Relaxed structures: Fddd TiGe2(111) on P63/mmc NiAs(10-10)

3 cells of TiGe2(111) on 4 of NiAs(10-10), with [01-1] along [1-21-3]; the film is strained by +2.5% and −3.7% in the plane and +0.1% along its normal. The learned potential PET-MAD placed the film on the substrate, for up to three pairs of terminations. DFT then relaxed up to 6 Å on each side of the interface, with the rest of the substrate held and the rest of the film rigid, and the same atoms of each slab alone.

The interface (32 As, 36 Ge, 32 Ni and 18 Ti atoms), relaxed in r2SCAN+rVV10:
118
Lattice="3.5935 4.9992 0 -10.7804 4.9992 0 0 0 38.4" pbc="T T F"
As -0.001 1.246 7.544
As -7.187 6.245 7.544
As -3.594 6.245 7.544
As -0.001 6.245 7.544
Ni -1.796 2.457 8.596
Ni -8.986 5.035 8.599
Ni -5.393 5.035 8.599
Ni -1.8 5.035 8.599
Ni 1.794 5.035 8.599
Ni -8.983 7.456 8.596
Ni -5.389 7.456 8.596
Ni -1.796 7.456 8.596
As -7.189 3.748 9.393
As -3.595 3.747 9.393
As -0.002 3.747 9.393
As -7.189 8.747 9.393
As -1.797 1.25 10.588
As -8.983 6.249 10.588
As -5.39 6.249 10.588
As -1.797 6.249 10.588
Ni -3.592 2.506 11.555
Ni 0.001 2.506 11.555
Ni -7.188 4.992 11.555
Ni -3.594 4.992 11.555
Ni -0.001 4.992 11.555
Ni -7.186 7.505 11.555
Ni -3.592 7.505 11.555
Ni -7.188 9.992 11.555
As -5.39 3.749 12.582
As -1.797 3.749 12.582
As 1.797 3.749 12.582
As -5.39 8.748 12.582
As 0 1.25 13.619
As -7.187 6.249 13.619
As -3.594 6.249 13.619
As 0 6.249 13.619
Ni -1.787 2.5 14.645
Ni -1.801 4.993 14.648
Ni -8.974 7.504 14.644
Ni -8.97 4.992 14.664
Ni -5.43 4.989 14.67
Ni 1.79 4.987 14.657
Ni -5.38 7.488 14.658
Ni -1.804 7.497 14.658
As -3.602 3.765 15.636
As -7.205 3.757 15.75
As -0.002 3.752 15.719
As -7.167 8.735 15.684
As -1.739 1.217 16.704
As -5.468 6.224 16.738
As -1.83 6.204 16.723
As -8.918 6.264 16.702
Ni -3.562 2.46 17.573
Ni -10.646 5.042 17.685
Ni -3.616 7.436 17.726
Ni -7.185 7.501 17.728
Ni 0.018 2.525 17.763
Ni -3.714 4.939 17.759
Ni -0.012 5.011 17.814
Ni -7.242 4.939 17.891
As -5.384 3.587 18.796
As -1.854 3.672 18.784
As 1.901 3.783 18.765
As -5.479 8.65 18.88
Ge 0.739 1.439 19.719
Ge -4.157 6.25 19.698
Ge 0.03 6.52 19.733
Ge -6.987 5.208 20.434
Ge 2.325 5.114 20.926
Ge -2.181 5.152 20.906
Ti -7.277 7.757 20.948
Ti -1.343 2.726 21.199
Ti -5.96 2.778 21.157
Ge -4.858 8.469 21.943
Ti -9.656 5.82 22.144
Ti -4.83 5.826 22.138
Ti 0.002 5.832 22.224
Ge 1.05 3.412 22.282
Ge -3.66 3.476 22.326
Ge -7.268 6.415 23.241
Ge -1.237 1.413 23.445
Ge -2.471 6.444 23.412
Ge -6.106 4.108 23.662
Ge -1.288 4.106 23.725
Ge -7.208 9.069 23.671
Ge 1.148 2.16 24.634
Ge -4.906 7.172 24.554
Ge -3.68 2.163 24.657
Ti -8.486 4.798 24.979
Ti -3.721 4.769 24.993
Ti 1.094 4.761 24.994
Ti -6.099 2.845 25.968
Ti -1.308 2.845 25.968
Ti -7.297 7.844 25.968
Ge -0.11 0.5 26.266
Ge -6.099 5.499 26.266
Ge -1.307 5.499 26.266
Ge -3.713 3.459 27.284
Ge 1.078 3.459 27.284
Ge -4.911 8.459 27.284
Ge -8.523 6.133 27.576
Ge -3.731 6.133 27.576
Ge 1.06 6.133 27.576
Ge -6.126 4.103 28.445
Ge -1.335 4.103 28.445
Ge -7.324 9.102 28.445
Ti -0.164 1.766 28.898
Ti -6.153 6.766 28.898
Ti -1.361 6.766 28.898
Ti -8.495 4.772 29.801
Ti -3.704 4.772 29.801
Ti 1.088 4.772 29.801
Ge -2.644 2.344 30.191
Ge -8.634 7.343 30.191
Ge -3.842 7.343 30.191
Ge -6.063 4.584 30.904
Ge -1.271 4.584 30.904
Ge -7.26 9.583 30.904

The strained slab of Fddd TiGe2(111) alone (36 Ge and 18 Ti atoms), relaxed in r2SCAN+rVV10:
54
Lattice="3.5935 4.9992 0 -10.7804 4.9992 0 0 0 24" pbc="T T F"
Ge -3.743 3.08 6.521
Ge 1.048 3.08 6.521
Ge -4.941 8.08 6.522
Ge -7.158 5.288 7.209
Ge -2.367 5.288 7.209
Ge 2.424 5.288 7.209
Ti -6.096 2.839 7.656
Ti -1.304 2.839 7.656
Ti -7.294 7.838 7.656
Ti -9.646 5.826 8.567
Ti -4.855 5.826 8.567
Ti -0.064 5.826 8.567
Ge -3.688 3.501 8.979
Ge 1.103 3.501 8.979
Ge -4.886 8.5 8.979
Ge -1.277 1.424 9.849
Ge -7.266 6.423 9.849
Ge -2.475 6.423 9.849
Ge -6.095 4.125 10.193
Ge -1.304 4.125 10.193
Ge -7.293 9.125 10.193
Ge -3.687 2.135 11.193
Ge 1.104 2.135 11.193
Ge -4.885 7.134 11.193
Ti -8.497 4.786 11.499
Ti -3.705 4.786 11.499
Ti 1.086 4.786 11.499
Ti -6.118 2.847 12.492
Ti -1.326 2.847 12.492
Ti -7.316 7.846 12.492
Ge -0.128 0.502 12.79
Ge -6.117 5.501 12.79
Ge -1.326 5.502 12.79
Ge -3.732 3.462 13.808
Ge 1.06 3.462 13.808
Ge -4.929 8.461 13.808
Ge -8.541 6.135 14.1
Ge -3.75 6.135 14.1
Ge 1.041 6.135 14.1
Ge -6.145 4.105 14.969
Ge -1.354 4.105 14.969
Ge -7.343 9.104 14.969
Ti -0.182 1.769 15.423
Ti -6.171 6.768 15.423
Ti -1.38 6.768 15.423
Ti -8.514 4.774 16.325
Ti -3.722 4.774 16.325
Ti 1.069 4.774 16.325
Ge -2.663 2.346 16.716
Ge -8.652 7.345 16.716
Ge -3.861 7.345 16.716
Ge -6.081 4.586 17.428
Ge -1.29 4.586 17.428
Ge -7.279 9.585 17.428
